Relaxed structures from a DFT study of a (001) superlattice of rutile TiO2 and HfO2; 2 and 2 cation planes in turn, stress-free

They can include metastable forms, forms that only their symmetry keeps from distorting, and reference structures, such as a clean host or a free molecule. Many lattices were held, and may come from another functional. Learned potentials proposed many of the starting structures, and made any amorphous part.

A crystal, started in the rutile structure (HfTiO4), relaxed in PBEsol with the lattice free:
{"group": "I-4", "cell": {"a": 6.671, "c": 12.32}, "sites": [["Hf", "8g", 0.2452, 0.7519, 0.5642], ["O", "8g", 0.0509, 0.7496, 0.1934], ["O", "8g", 0.0519, 0.7506, 0.6952], ["O", "8g", 0.0593, 0.7499, 0.9314], ["O", "8g", 0.0594, 0.7505, 0.4309], ["Ti", "8g", 0.2384, 0.2418, 0.1906]]}

A crystal, started in the rutile structure (HfTiO4), relaxed in r2SCAN+rVV10 with the lattice free:
{"group": "I-4", "cell": {"a": 6.654, "c": 12.351}, "sites": [["Hf", "8g", 0.2477, 0.7511, 0.5644], ["O", "8g", 0.0504, 0.7497, 0.1936], ["O", "8g", 0.0509, 0.7503, 0.6946], ["O", "8g", 0.0594, 0.7499, 0.9314], ["O", "8g", 0.0596, 0.7502, 0.4312], ["Ti", "8g", 0.2444, 0.2457, 0.1905]]}

A crystal, started in the rutile structure (HfTiO4), relaxed in LDA with the lattice free:
{"group": "P-42_1m", "cell": {"a": 4.674, "c": 6.12}, "sites": [["Hf", "2c", 0, 0.5, 0.8712], ["O", "4e", 0.1905, 0.6905, 0.138], ["O", "4e", 0.1997, 0.6997, 0.6112], ["Ti", "2c", 0, 0.5, 0.3813]]}
